Relaxed structures: GaAs0.25Sb0.75/In0.3125Al0.6875P on In0.3125Ga0.6875As(001)

Each layer is strained to the substrate's lattice, and an alloy is one quasirandom cell.

A superlattice of the two layers (Al15As6Ga24In9P24Sb18), relaxed in r2SCAN:
96
Lattice="8.184 0 0 0 8.184 0 0 0 34.6801" pbc="T T T"
Ga 0.039 4.111 0.734
Ga 4.051 4.086 0.797
Ga 0.102 8.168 0.781
Ga 3.981 0.007 0.868
As 2.01 0.005 2.339
Sb 6.164 0.012 2.308
Sb 6.162 4.072 2.307
Sb 2.018 4.106 2.382
Ga 2.035 6.254 3.828
Ga 1.957 1.953 3.851
Ga 6.245 2.041 3.921
Ga 6.14 6.135 3.863
As 0.023 2.026 5.376
Sb 4.085 2.026 5.37
Sb 0.004 6.151 5.435
Sb 4.08 6.156 5.431
Ga 8.18 0.119 6.902
Ga 0.013 3.968 6.882
Ga 4.1 0.031 6.997
Ga 4.08 4.06 6.971
Sb 2.024 0.06 8.524
Sb 6.164 0.063 8.533
Sb 2.023 4.026 8.531
Sb 6.161 4.032 8.532
Ga 2.029 6.139 10.008
Ga 6.16 6.154 10.031
Ga 2.041 2.039 10.213
Ga 6.14 2.029 10.228
As 0.01 2.014 11.618
As 4.079 2.025 11.597
Sb 0.016 6.167 11.617
Sb 4.081 6.157 11.596
Ga 4.098 3.976 13.043
Ga 8.18 3.991 13.029
Ga 4.009 0.118 13.131
Ga 0.072 0.101 13.16
As 2.052 0.095 14.623
Sb 2.038 4.041 14.599
Sb 6.149 4.023 14.63
Sb 6.121 0.069 14.67
Ga 2.074 6.245 15.983
Ga 6.091 6.125 16.137
Ga 1.99 1.987 16.212
Ga 6.218 2.059 16.336
Sb 0.042 6.166 17.57
As 0.044 2.024 17.699
Sb 4.025 6.058 17.693
Sb 4.067 2.118 17.797
In 0.059 4.06 19.326
In 0.036 0.033 19.378
Al 4.038 4.12 19.47
In 4.06 8.144 19.465
P 6.074 4.19 20.714
P 6.165 8.095 20.845
P 2.112 4.086 20.884
P 2.024 0.006 20.973
Al 6.146 6.116 22.123
Al 2.055 2.057 22.209
In 6.127 2.077 22.168
Al 2.04 6.126 22.186
P 4.118 6.133 23.427
P 8.16 6.119 23.444
P 4.001 2.048 23.571
P 0.089 2.056 23.56
Al 4.098 4.127 24.757
Al 8.179 4.119 24.771
Al 4.099 8.146 24.758
Al 8.178 8.149 24.771
P 6.134 4.09 26.049
P 2.05 4.203 25.983
P 2.06 8.073 26.009
P 6.122 8.182 26.075
Al 6.122 6.12 27.349
In 2.068 2.063 27.366
Al 6.121 2.062 27.366
Al 2.062 6.119 27.357
P 0.005 6.131 28.567
P 8.079 2.048 28.694
P 4.087 6.033 28.652
P 4.201 2.147 28.777
Al 4.104 4.13 30.114
In 8.173 4.133 30.131
In 0 8.139 30.114
In 4.095 8.144 30.099
P 2.154 4.099 31.521
P 6.029 4.217 31.521
P 6.133 8.059 31.578
P 2.055 8.18 31.609
Al 2.069 2.063 32.825
Al 2.077 6.123 32.844
In 6.114 2.049 32.876
Al 6.108 6.136 32.922
P 0.032 6.134 34.114
P 3.964 2.032 34.244
P 0.124 2.05 34.186
P 4.059 6.152 34.208
